Relaxed structures from a DFT study of these cases:
- HfCl4 adsorbed on a full inhibitor layer of bis(dimethylamino)dimethylsilane (bound by SiMe2(NMe2)2 + H* → SiC4H12N* + C2H7N; 2.1 per nm²), less one molecule per cell, on amorphous SiO2 with 4.1 OH per nm²
- the reaction O-H* + HfCl4 → O-HfCl3* + HCl at a full inhibitor layer of bis(dimethylamino)dimethylsilane (bound by SiMe2(NMe2)2 + H* → SiC4H12N* + C2H7N; 2.1 per nm²), less one molecule per cell, on amorphous SiO2 with 4.1 OH per nm²
- the reaction O-[C4H12NSi]* + HfCl4 → O-HfCl3* + [C4H12NSi]Cl at a full inhibitor layer of bis(dimethylamino)dimethylsilane (bound by SiMe2(NMe2)2 + H* → SiC4H12N* + C2H7N; 2.1 per nm²) on amorphous SiO2 with 4.1 OH per nm²
- the reaction O-[C4H12NSi]* + HfCl4 → O-HfCl3* + [C4H12NSi]Cl at a full inhibitor layer of bis(dimethylamino)dimethylsilane (bound by SiMe2(NMe2)2 + H* → SiC4H12N* + C2H7N; 2.1 per nm²), less one molecule per cell, on amorphous SiO2 with 4.1 OH per nm²
- the reaction O-H* + HfCl4 → O-HfCl3* + HCl at a full inhibitor layer of bis(dimethylamino)dimethylsilane (bound by SiMe2(NMe2)2 + H* → SiC4H12N* + C2H7N; 2.1 per nm²) on amorphous SiO2 with 4.1 OH per nm²
- HfCl4 adsorbed on a full inhibitor layer of bis(dimethylamino)dimethylsilane (bound by SiMe2(NMe2)2 + H* → SiC4H12N* + C2H7N; 2.1 per nm²) on amorphous SiO2 with 4.1 OH per nm²

They can include metastable forms and reference structures, such as a clean host or a free molecule. Learned potentials proposed many of the starting structures, and made any amorphous part.

A slab (C8Cl4H34HfN2O60Si31), relaxed in r2SCAN+rVV10 with the first 34 atoms held:
140
Lattice="12.0481 0 0 -0.1842 12.0409 0 0 0 27.5" pbc="T T F"
H 6.495 8.504 6
H 1.397 2.37 6.221
H 5.891 4.253 6.189
H 11.44 11.547 6.235
O 0.269 11.591 6.618
O 0.771 2.226 6.933
O 8.161 3.645 7.092
H 10.633 4.226 7.212
Si 6.606 3.958 7.436
Si 6.571 8.685 7.449
Si 0.771 0.764 7.654
O 7.192 10.182 7.743
H 2.94 4.14 7.884
Si 9.444 3.98 8.027
O 5.941 2.668 8.148
O 7.549 7.546 8.092
O 5.076 8.57 8.086
O 2.237 0.405 8.21
O 6.488 5.182 8.481
O 9.145 0.083 8.704
O 11.695 0.874 8.784
O 9.067 5.368 8.81
O 3.884 10.753 8.875
O 9.703 2.679 8.951
Si 7.654 6.183 8.968
Si 7.948 10.878 9
Si 3.326 0.06 9.347
Si 10.2 1.178 9.301
Si 4.285 9.267 9.312
O 8.806 9.659 9.647
O 2.968 8.441 9.835
O 6.863 11.426 10.101
O 5.329 9.28 10.562
O 2.308 11.819 10.685
Si 3.006 4.297 9.329
O 3.009 5.892 9.471
O 4.472 1.163 9.661
Si 5.356 2.518 9.656
O 4.372 3.743 9.99
O 1.791 3.594 10.141
O 7.319 6.451 10.524
Si 2.847 7.026 10.577
O 6.549 2.649 10.753
O 10.358 1.103 10.903
Si 9.181 9.483 11.223
O 1.399 6.812 11.277
O 10.657 10.035 11.492
O 11.741 3.279 11.577
O 4.125 7.038 11.59
Si 1.308 3.32 11.667
O 9.002 7.972 11.747
Si 7.091 11.501 11.708
O 9.059 3.179 11.776
Si 7.617 2.447 11.948
Si 10.468 2.356 11.935
Si 4.975 8.399 11.922
O 7.961 0.876 11.994
Si 7.673 7.066 11.97
Si 2.008 0.299 12.133
O 8.147 10.357 12.112
O 1.981 1.934 12.211
O 0.315 11.841 12.337
O 6.405 7.938 12.524
O 1.72 4.597 12.617
Si 1.17 6.134 12.737
O 5.857 11.371 12.746
Si 11.427 10.62 12.786
O 4.007 9.264 12.88
O 7.997 5.921 13.052
O 11.711 6.138 13.342
O 0.277 9.371 13.282
O 2.741 11.617 13.257
O 10.749 1.808 13.421
O 7.045 2.784 13.43
O 1.938 7.188 13.726
O 10.385 11.24 13.883
Si 3.363 10.29 13.964
H 5.065 4.708 14.335
Si 1.142 8.496 14.334
Si 5.92 11.332 14.407
Si 10.252 0.696 14.484
H 7.939 10.352 14.452
Si 8.553 5.743 14.56
O 8.667 0.958 14.68
Si 7.331 1.861 14.747
O 9.229 4.246 14.695
O 6.137 0.819 14.946
H 1.973 3.671 14.867
Si 11.303 6.518 14.901
O 9.715 6.823 14.889
O 2.275 9.501 14.881
O 7.104 10.374 14.929
O 4.534 10.74 14.958
H 10.046 4.234 15.228
C 4.786 4.669 15.392
H 4.916 7.783 15.392
O 0.058 7.864 15.361
H 3.753 5.007 15.467
H 0.819 2.564 15.606
O 7.371 5.87 15.619
H 4.823 3.629 15.715
C 1.589 3.311 15.821
H 8.137 3.551 15.754
O 11.014 0.897 15.888
O 11.628 5.27 15.862
O 7.407 2.92 16.007
H 2.384 6.547 16.175
H 2.404 2.809 16.347
Si 5.905 5.793 16.34
C 5.264 7.53 16.399
H 10.463 0.957 16.682
H 6.044 8.249 16.652
Si 0.857 4.688 16.825
C 1.913 6.198 17.094
H 4.419 7.676 17.072
H 1.322 7.027 17.486
H 0.503 2.046 17.809
H 2.697 5.979 17.815
Cl 5.16 1.95 17.905
Cl 9.315 4.203 17.881
N 6.222 5.163 18.011
Cl 8.509 0.862 18.169
H 4.226 4.436 18.201
H 7.934 6.427 18.169
Hf 7.301 2.931 18.265
N 0.425 4.079 18.349
C 0.242 2.672 18.66
C 4.923 5.071 18.742
C 7.036 6.193 18.734
H 11.251 2.458 18.94
H 4.497 6.07 18.874
H 6.444 7.101 18.873
H 0.228 5.984 19.229
H 0.884 2.384 19.501
C 0.153 4.93 19.494
H 5.085 4.639 19.729
H 7.327 5.812 19.712
H 11.191 4.755 19.882
H 0.865 4.73 20.305
Cl 7.234 3.175 20.597

A slab (C8H34N2O60Si31), relaxed in r2SCAN+rVV10 with the first 34 atoms held:
135
Lattice="12.0481 0 0 -0.1842 12.0409 0 0 0 27.5" pbc="T T F"
H 6.495 8.504 6
H 1.397 2.37 6.221
H 5.891 4.253 6.189
H 11.44 11.547 6.235
O 0.269 11.591 6.618
O 0.771 2.226 6.933
O 8.161 3.645 7.092
H 10.633 4.226 7.212
Si 6.606 3.958 7.436
Si 6.571 8.685 7.449
Si 0.771 0.764 7.654
O 7.192 10.182 7.743
H 2.94 4.14 7.884
Si 9.444 3.98 8.027
O 5.941 2.668 8.148
O 7.549 7.546 8.092
O 5.076 8.57 8.086
O 2.237 0.405 8.21
O 6.488 5.182 8.481
O 9.145 0.083 8.704
O 11.695 0.874 8.784
O 9.067 5.368 8.81
O 3.884 10.753 8.875
O 9.703 2.679 8.951
Si 7.654 6.183 8.968
Si 7.948 10.878 9
Si 3.326 0.06 9.347
Si 10.2 1.178 9.301
Si 4.285 9.267 9.312
O 8.806 9.659 9.647
O 2.968 8.441 9.835
O 6.863 11.426 10.101
O 5.329 9.28 10.562
O 2.308 11.819 10.685
Si 3.013 4.299 9.332
O 3.025 5.895 9.464
O 4.471 1.163 9.658
Si 5.362 2.514 9.665
O 4.379 3.743 9.99
O 1.799 3.615 10.162
O 7.313 6.459 10.52
Si 2.859 7.024 10.575
O 6.528 2.623 10.797
O 10.346 1.092 10.901
Si 9.18 9.473 11.218
O 1.417 6.803 11.282
O 10.664 10.011 11.47
O 11.724 3.275 11.551
O 4.136 7.038 11.588
Si 1.289 3.322 11.675
Si 7.09 11.501 11.706
O 9.04 3.17 11.754
O 9.003 7.966 11.752
Si 10.449 2.359 11.919
Si 4.978 8.402 11.923
O 7.959 0.865 12.041
Si 7.605 2.44 11.997
Si 7.673 7.059 11.969
Si 1.997 0.298 12.13
O 8.148 10.352 12.108
O 1.963 1.933 12.215
O 0.301 11.842 12.322
O 6.411 7.943 12.522
O 1.66 4.587 12.657
Si 1.146 6.135 12.737
O 5.838 11.354 12.718
Si 11.428 10.607 12.759
O 4 9.258 12.881
O 7.987 5.903 13.033
O 11.661 6.211 13.277
O 0.301 9.378 13.26
O 2.72 11.609 13.26
O 10.746 1.805 13.401
O 7.097 2.79 13.494
H 4.907 5.487 13.627
O 1.913 7.168 13.753
O 10.36 11.203 13.848
Si 3.364 10.29 13.962
Si 1.137 8.496 14.331
H 7.886 10.261 14.272
Si 10.28 0.674 14.447
Si 5.935 11.34 14.377
H 4.912 3.955 14.493
O 9.333 4.169 14.528
Si 8.565 5.607 14.518
C 4.708 5.022 14.597
O 8.736 0.976 14.781
H 3.642 5.15 14.802
Si 11.27 6.542 14.845
O 6.203 0.802 14.934
Si 7.391 1.897 14.851
O 9.667 6.75 14.924
O 2.275 9.496 14.886
O 7.135 10.376 14.863
O 4.54 10.761 14.942
H 10.174 4.13 15.003
H 5.877 8.125 15.049
O 0.007 7.896 15.339
O 7.361 5.563 15.58
O 11.743 5.286 15.733
O 11.203 0.853 15.771
Si 5.731 5.828 15.918
C 5.507 7.663 15.965
H 7.476 3.728 16.129
H 4.449 7.918 16.071
O 7.312 2.777 16.189
H 1.778 3.259 16.307
H 11.254 0.114 16.38
H 4.249 3.511 16.717
H 6.043 8.139 16.788
H 0.291 2.504 16.851
H 2.423 6.146 17.006
C 1.032 3.261 17.107
Si 0.3 4.949 17.269
N 5.388 5.124 17.434
H 10.223 3.198 17.626
C 4.683 3.876 17.646
H 9.102 4.572 17.662
C 1.584 6.219 17.705
H 1.208 7.242 17.668
H 1.528 2.961 18.032
H 5.351 3.095 18.027
C 9.93 4.081 18.198
H 3.869 4.016 18.37
N 11.055 4.981 18.393
H 6.541 6.553 18.462
C 6.003 5.622 18.648
H 9.903 6.763 18.561
H 1.984 6.035 18.705
H 6.718 4.898 19.064
C 10.666 6.184 19.105
H 9.535 3.738 19.161
H 11.527 6.829 19.276
H 5.246 5.819 19.419
H 10.242 5.925 20.082

A slab (C8H34N2O60Si31), relaxed in r2SCAN+rVV10 with the first 34 atoms held:
135
Lattice="12.0481 0 0 -0.1842 12.0409 0 0 0 27.5" pbc="T T F"
H 6.495 8.504 6
H 1.397 2.37 6.221
H 5.891 4.253 6.189
H 11.44 11.547 6.235
O 0.269 11.591 6.618
O 0.771 2.226 6.933
O 8.161 3.645 7.092
H 10.633 4.226 7.212
Si 6.606 3.958 7.436
Si 6.571 8.685 7.449
Si 0.771 0.764 7.654
O 7.192 10.182 7.743
H 2.94 4.14 7.884
Si 9.444 3.98 8.027
O 5.941 2.668 8.148
O 7.549 7.546 8.092
O 5.076 8.57 8.086
O 2.237 0.405 8.21
O 6.488 5.182 8.481
O 9.145 0.083 8.704
O 11.695 0.874 8.784
O 9.067 5.368 8.81
O 3.884 10.753 8.875
O 9.703 2.679 8.951
Si 7.654 6.183 8.968
Si 7.948 10.878 9
Si 3.326 0.06 9.347
Si 10.2 1.178 9.301
Si 4.285 9.267 9.312
O 8.806 9.659 9.647
O 2.968 8.441 9.835
O 6.863 11.426 10.101
O 5.329 9.28 10.562
O 2.308 11.819 10.685
Si 3.022 4.295 9.33
O 3.016 5.889 9.471
O 4.473 1.163 9.661
Si 5.367 2.512 9.664
O 4.392 3.746 9.992
O 1.814 3.582 10.144
O 7.315 6.456 10.523
Si 2.85 7.024 10.578
O 6.557 2.618 10.776
O 10.341 1.078 10.899
Si 9.188 9.484 11.222
O 1.402 6.797 11.277
O 11.738 3.261 11.529
O 10.657 10.036 11.523
O 4.129 7.036 11.588
Si 1.308 3.308 11.66
O 9.01 7.969 11.732
Si 7.088 11.489 11.708
O 9.06 3.161 11.835
Si 10.484 2.326 11.917
Si 4.968 8.403 11.92
O 7.971 0.852 12.036
Si 7.599 2.415 11.998
Si 7.665 7.091 11.962
Si 2.003 0.281 12.141
O 8.141 10.343 12.109
O 1.962 1.919 12.219
O 0.317 11.812 12.363
O 6.406 7.97 12.516
O 1.699 4.579 12.624
Si 1.167 6.123 12.739
O 5.844 11.358 12.729
Si 11.403 10.618 12.836
O 3.99 9.262 12.87
O 7.974 5.972 13.063
O 11.707 6.121 13.345
O 2.745 11.611 13.267
O 10.764 1.819 13.403
O 0.221 9.357 13.365
O 7.059 2.773 13.477
H 9.302 3.864 13.581
O 1.933 7.179 13.725
O 10.349 11.264 13.906
Si 3.367 10.28 13.969
Si 1.137 8.471 14.368
H 7.957 10.333 14.367
Si 5.947 11.321 14.388
Si 10.313 0.739 14.531
O 9.295 4.221 14.479
Si 8.58 5.676 14.534
O 8.754 1.079 14.825
Si 7.361 1.922 14.866
Si 11.311 6.458 14.915
O 9.724 6.765 14.946
O 2.279 9.488 14.887
O 7.136 10.34 14.872
O 4.557 10.726 14.948
O 6.222 0.777 14.956
H 1.498 2.835 15.063
H 4.562 6.434 15.248
H 5.446 7.956 15.156
H 2.538 4.235 15.332
O 0.095 7.785 15.409
O 7.436 5.638 15.657
O 11.237 0.851 15.827
C 1.921 3.485 15.833
C 5.077 7.191 15.843
O 11.69 5.225 15.858
H 7.29 3.819 16.043
O 7.192 2.86 16.155
H 11.334 1.731 16.3
H 2.587 2.879 16.451
H 4.348 7.67 16.501
H 7.842 8.568 16.679
Si 0.572 4.283 16.82
Si 6.526 6.507 16.774
H 9.754 4.016 17.03
H 4.137 5.033 17.175
N 11.563 3.018 17.422
C 7.64 7.824 17.453
H 5.061 3.582 17.603
C 10.201 3.397 17.806
H 1.824 6.165 17.814
H 8.602 7.429 17.786
H 9.584 2.501 17.91
C 4.83 4.613 17.903
N 6.025 5.428 18
H 1.14 1.89 18.16
C 1.207 5.35 18.203
H 7.171 8.338 18.294
C 0.127 2.17 18.451
H 11.597 1.249 18.561
H 7.283 3.898 18.755
H 10.176 3.941 18.761
H 0.377 5.802 18.751
H 4.316 4.578 18.872
H 1.814 4.787 18.914
C 6.957 4.921 18.989
H 7.842 5.556 19.046
H 0.167 2.671 19.428
H 6.494 4.905 19.983

A slab (C8H34N2O60Si31), relaxed in r2SCAN+rVV10 with the first 34 atoms held:
135
Lattice="12.0481 0 0 -0.1842 12.0409 0 0 0 27.5" pbc="T T F"
H 6.495 8.504 6
H 1.397 2.37 6.221
H 5.891 4.253 6.189
H 11.44 11.547 6.235
O 0.269 11.591 6.618
O 0.771 2.226 6.933
O 8.161 3.645 7.092
H 10.633 4.226 7.212
Si 6.606 3.958 7.436
Si 6.571 8.685 7.449
Si 0.771 0.764 7.654
O 7.192 10.182 7.743
H 2.94 4.14 7.884
Si 9.444 3.98 8.027
O 5.941 2.668 8.148
O 7.549 7.546 8.092
O 5.076 8.57 8.086
O 2.237 0.405 8.21
O 6.488 5.182 8.481
O 9.145 0.083 8.704
O 11.695 0.874 8.784
O 9.067 5.368 8.81
O 3.884 10.753 8.875
O 9.703 2.679 8.951
Si 7.654 6.183 8.968
Si 7.948 10.878 9
Si 3.326 0.06 9.347
Si 10.2 1.178 9.301
Si 4.285 9.267 9.312
O 8.806 9.659 9.647
O 2.968 8.441 9.835
O 6.863 11.426 10.101
O 5.329 9.28 10.562
O 2.308 11.819 10.685
Si 3.011 4.291 9.328
O 3.019 5.888 9.458
O 4.47 1.163 9.658
Si 5.36 2.514 9.662
O 4.376 3.742 9.99
O 1.797 3.591 10.145
O 7.309 6.457 10.52
Si 2.858 7.02 10.563
O 6.529 2.627 10.785
O 10.348 1.092 10.901
Si 9.176 9.48 11.226
O 1.407 6.801 11.256
O 11.72 3.279 11.547
O 10.653 10.013 11.524
O 4.133 7.032 11.579
O 9.034 3.173 11.745
Si 1.287 3.307 11.658
O 8.997 7.967 11.747
Si 7.085 11.504 11.708
Si 10.442 2.361 11.916
Si 4.974 8.397 11.919
O 7.951 0.871 12.039
Si 7.599 2.445 11.989
Si 7.667 7.066 11.965
Si 1.994 0.278 12.136
O 8.14 10.356 12.108
O 1.944 1.916 12.214
O 0.312 11.797 12.357
O 6.402 7.939 12.524
O 1.685 4.58 12.624
Si 1.161 6.126 12.708
O 5.832 11.36 12.721
Si 11.402 10.603 12.829
O 3.997 9.248 12.88
O 7.977 5.916 13.039
O 11.685 6.165 13.275
O 2.728 11.598 13.264
O 10.738 1.822 13.399
O 0.214 9.344 13.377
O 7.064 2.804 13.475
H 5.025 5.567 13.662
O 1.927 7.164 13.716
O 10.357 11.248 13.907
Si 3.364 10.274 13.967
Si 1.137 8.455 14.365
H 7.966 10.42 14.419
Si 5.928 11.353 14.38
Si 10.28 0.722 14.499
O 9.281 4.137 14.497
Si 8.566 5.6 14.51
H 4.807 4.069 14.559
C 4.725 5.155 14.63
O 8.715 1.013 14.772
Si 7.365 1.919 14.835
H 3.677 5.424 14.775
Si 11.296 6.453 14.848
O 6.177 0.822 14.926
H 1.026 2.531 14.945
H 10.147 4.08 14.919
O 9.704 6.703 14.924
O 2.282 9.466 14.887
O 7.125 10.397 14.885
O 4.543 10.747 14.944
H 2.352 3.686 15.096
H 5.957 8.195 15.165
O 0.092 7.741 15.402
O 7.39 5.578 15.603
C 1.627 3.098 15.66
O 11.653 5.119 15.687
O 11.158 0.86 15.835
Si 5.776 5.882 15.972
H 7.453 3.755 16.103
C 5.597 7.717 16.077
O 7.277 2.806 16.171
H 4.548 7.992 16.211
H 11.147 1.722 16.323
H 2.183 2.376 16.261
Si 0.527 4.177 16.683
H 4.197 3.609 16.77
H 6.163 8.158 16.9
H 9.766 4.444 17.259
H 2.244 5.823 17.367
N 11.409 3.133 17.472
N 5.45 5.135 17.477
C 4.754 3.878 17.665
H 5.446 3.057 17.886
C 1.419 5.301 17.86
C 10.161 3.716 17.968
H 0.85 1.772 18.102
H 9.408 2.934 18.093
H 0.738 6.055 18.262
C 11.976 2.221 18.472
H 4.043 3.96 18.497
H 6.741 6.459 18.479
C 6.218 5.516 18.646
H 11.273 1.409 18.673
H 1.843 4.746 18.699
H 10.301 4.219 18.935
H 6.97 4.754 18.9
H 0.139 2.733 19.42
H 5.567 5.642 19.52

A slab (C8Cl3H33HfN2O60Si31), relaxed in r2SCAN+rVV10 with the first 34 atoms held:
138
Lattice="12.0481 0 0 -0.1842 12.0409 0 0 0 27.5" pbc="T T F"
H 6.495 8.504 6
H 1.397 2.37 6.221
H 5.891 4.253 6.189
H 11.44 11.547 6.235
O 0.269 11.591 6.618
O 0.771 2.226 6.933
O 8.161 3.645 7.092
H 10.633 4.226 7.212
Si 6.606 3.958 7.436
Si 6.571 8.685 7.449
Si 0.771 0.764 7.654
O 7.192 10.182 7.743
H 2.94 4.14 7.884
Si 9.444 3.98 8.027
O 5.941 2.668 8.148
O 7.549 7.546 8.092
O 5.076 8.57 8.086
O 2.237 0.405 8.21
O 6.488 5.182 8.481
O 9.145 0.083 8.704
O 11.695 0.874 8.784
O 9.067 5.368 8.81
O 3.884 10.753 8.875
O 9.703 2.679 8.951
Si 7.654 6.183 8.968
Si 7.948 10.878 9
Si 3.326 0.06 9.347
Si 10.2 1.178 9.301
Si 4.285 9.267 9.312
O 8.806 9.659 9.647
O 2.968 8.441 9.835
O 6.863 11.426 10.101
O 5.329 9.28 10.562
O 2.308 11.819 10.685
Si 3.007 4.284 9.326
O 2.999 5.879 9.471
O 4.471 1.162 9.657
Si 5.361 2.514 9.664
O 4.375 3.742 9.99
O 1.793 3.557 10.12
O 7.294 6.468 10.508
Si 2.85 7.023 10.567
O 6.528 2.624 10.792
O 10.344 1.092 10.903
Si 9.178 9.483 11.224
O 1.393 6.821 11.256
O 11.722 3.278 11.549
O 10.659 10.007 11.529
Si 1.29 3.295 11.639
O 4.126 7.031 11.582
O 8.998 7.969 11.736
Si 7.082 11.503 11.711
O 9.033 3.171 11.754
Si 10.442 2.36 11.919
Si 4.98 8.39 11.92
Si 7.594 2.451 12.002
Si 7.673 7.061 11.952
Si 1.991 0.268 12.14
O 7.936 0.873 12.071
O 8.141 10.358 12.104
O 1.938 1.906 12.207
O 0.314 11.78 12.382
O 6.405 7.919 12.53
O 1.719 4.585 12.571
Si 1.172 6.12 12.701
O 5.829 11.341 12.72
Si 11.381 10.599 12.848
O 4.01 9.237 12.893
O 8.037 5.88 12.97
O 11.711 6.103 13.304
O 2.736 11.59 13.26
O 10.731 1.83 13.406
O 0.167 9.335 13.432
O 7.066 2.837 13.487
O 1.933 7.165 13.705
O 10.303 11.261 13.884
Si 3.369 10.269 13.971
Si 1.133 8.441 14.377
H 7.969 10.417 14.448
Si 5.929 11.358 14.38
Si 10.282 0.732 14.514
H 4.271 5.42 14.5
Si 8.551 5.63 14.479
O 9.196 4.142 14.587
H 0.966 2.507 14.818
H 2.203 3.764 14.757
O 6.183 0.844 14.878
O 8.738 1.099 14.852
Si 7.362 1.96 14.851
Si 11.303 6.412 14.867
O 9.718 6.702 14.896
O 2.281 9.458 14.883
O 7.119 10.399 14.899
O 4.545 10.752 14.949
H 10.071 4.095 14.993
H 4.943 3.884 15.062
C 1.62 3.136 15.427
C 4.605 4.867 15.385
O 0.123 7.685 15.422
H 5.328 8.042 15.37
O 7.318 5.839 15.465
O 11.579 5.076 15.745
O 11.216 0.797 15.808
H 2.317 2.481 15.952
H 3.739 4.732 16.034
O 7.187 2.884 16.169
Si 5.896 5.868 16.237
H 11.305 1.643 16.331
C 5.33 7.625 16.382
Si 0.58 4.114 16.597
H 4.313 7.713 16.77
H 5.981 8.271 16.972
H 9.763 3.894 17.253
H 2.076 5.973 17.259
N 11.629 2.946 17.435
H 8.408 5.46 17.74
C 1.485 5.217 17.783
N 6.295 5.198 17.88
H 1.282 1.806 17.972
Hf 6.482 2.739 17.972
C 10.34 3.341 17.994
Cl 7.012 0.447 18.142
Cl 4.151 2.547 18.073
H 7.522 6.933 18.155
H 9.778 2.441 18.265
C 7.569 5.85 18.311
C 0.322 2.11 18.392
H 2.153 4.636 18.421
H 0.777 5.745 18.427
H 4.259 5.339 18.483
H 11.799 1.202 18.603
C 5.244 5.624 18.846
H 10.434 3.953 18.901
H 5.272 6.708 18.988
H 0.5 2.634 19.339
H 7.735 5.653 19.366
H 5.414 5.144 19.811
Cl 7.505 3.196 20.067

A slab (C8H34N2O60Si31), relaxed in r2SCAN+rVV10 with the first 34 atoms held:
135
Lattice="12.0481 0 0 -0.1842 12.0409 0 0 0 27.5" pbc="T T F"
H 6.495 8.504 6
H 1.397 2.37 6.221
H 5.891 4.253 6.189
H 11.44 11.547 6.235
O 0.269 11.591 6.618
O 0.771 2.226 6.933
O 8.161 3.645 7.092
H 10.633 4.226 7.212
Si 6.606 3.958 7.436
Si 6.571 8.685 7.449
Si 0.771 0.764 7.654
O 7.192 10.182 7.743
H 2.94 4.14 7.884
Si 9.444 3.98 8.027
O 5.941 2.668 8.148
O 7.549 7.546 8.092
O 5.076 8.57 8.086
O 2.237 0.405 8.21
O 6.488 5.182 8.481
O 9.145 0.083 8.704
O 11.695 0.874 8.784
O 9.067 5.368 8.81
O 3.884 10.753 8.875
O 9.703 2.679 8.951
Si 7.654 6.183 8.968
Si 7.948 10.878 9
Si 3.326 0.06 9.347
Si 10.2 1.178 9.301
Si 4.285 9.267 9.312
O 8.806 9.659 9.647
O 2.968 8.441 9.835
O 6.863 11.426 10.101
O 5.329 9.28 10.562
O 2.308 11.819 10.685
Si 3.019 4.295 9.331
O 3.007 5.889 9.475
O 4.473 1.165 9.662
Si 5.366 2.515 9.664
O 4.39 3.749 9.991
O 1.813 3.58 10.144
O 7.32 6.452 10.525
Si 2.844 7.026 10.58
O 6.556 2.632 10.776
O 10.342 1.074 10.898
Si 9.187 9.486 11.224
O 1.397 6.805 11.283
O 11.74 3.253 11.532
O 10.658 10.033 11.52
O 4.126 7.038 11.586
Si 1.309 3.306 11.661
O 9.011 7.971 11.735
Si 7.086 11.491 11.708
O 9.068 3.159 11.836
Si 10.488 2.317 11.921
Si 4.967 8.403 11.92
O 7.969 0.857 12.019
Si 7.604 2.419 11.992
Si 7.67 7.089 11.964
Si 2.003 0.282 12.14
O 8.142 10.347 12.109
O 1.968 1.919 12.218
O 0.314 11.816 12.351
O 6.404 7.963 12.513
O 1.689 4.581 12.622
Si 1.151 6.123 12.74
O 5.841 11.368 12.73
Si 11.416 10.61 12.828
O 3.995 9.259 12.879
O 7.972 5.974 13.073
O 11.688 6.128 13.34
O 0.246 9.354 13.343
O 2.734 11.603 13.267
O 10.771 1.805 13.406
O 7.075 2.776 13.477
H 9.305 3.862 13.574
H 5.247 5.471 13.558
O 1.925 7.166 13.735
O 10.38 11.245 13.918
Si 3.363 10.277 13.974
Si 1.132 8.465 14.37
H 7.981 10.418 14.447
Si 5.936 11.342 14.39
Si 10.313 0.718 14.526
H 4.847 4.031 14.48
O 9.308 4.213 14.475
C 4.826 5.122 14.503
H 3.785 5.451 14.53
Si 8.561 5.655 14.55
O 8.737 1.01 14.761
Si 7.381 1.901 14.85
O 6.195 0.807 14.947
H 1.078 2.672 14.896
Si 11.299 6.45 14.918
O 2.281 9.476 14.892
O 7.128 10.377 14.889
O 4.547 10.745 14.948
O 9.706 6.732 14.986
H 5.828 8.134 15.053
H 2.426 3.779 15.19
O 0.07 7.792 15.398
C 1.665 3.165 15.674
O 7.401 5.585 15.66
O 11.724 5.221 15.844
O 11.18 0.863 15.857
Si 5.753 5.858 15.931
C 5.554 7.694 16.012
H 7.51 3.749 16.102
H 2.182 2.385 16.237
O 7.297 2.807 16.166
H 4.52 7.973 16.229
H 11.21 1.741 16.344
H 4.574 3.322 16.585
Si 0.548 4.174 16.75
H 6.197 8.17 16.754
H 9.739 4.239 17.1
N 5.27 5.133 17.401
N 11.439 3.06 17.463
C 4.792 3.771 17.551
H 2.282 5.718 17.595
C 10.133 3.58 17.871
H 9.429 2.754 18.001
H 5.533 3.134 18.048
C 1.442 5.176 18.037
H 0.933 1.822 18.206
H 3.874 3.757 18.152
C 12.001 2.196 18.506
H 0.766 5.91 18.483
H 5.927 6.762 18.561
H 11.352 1.33 18.658
C 5.592 5.732 18.683
H 10.189 4.136 18.817
H 1.841 4.555 18.842
H 6.384 5.175 19.203
H 4.71 5.74 19.336
H 0.057 2.722 19.464
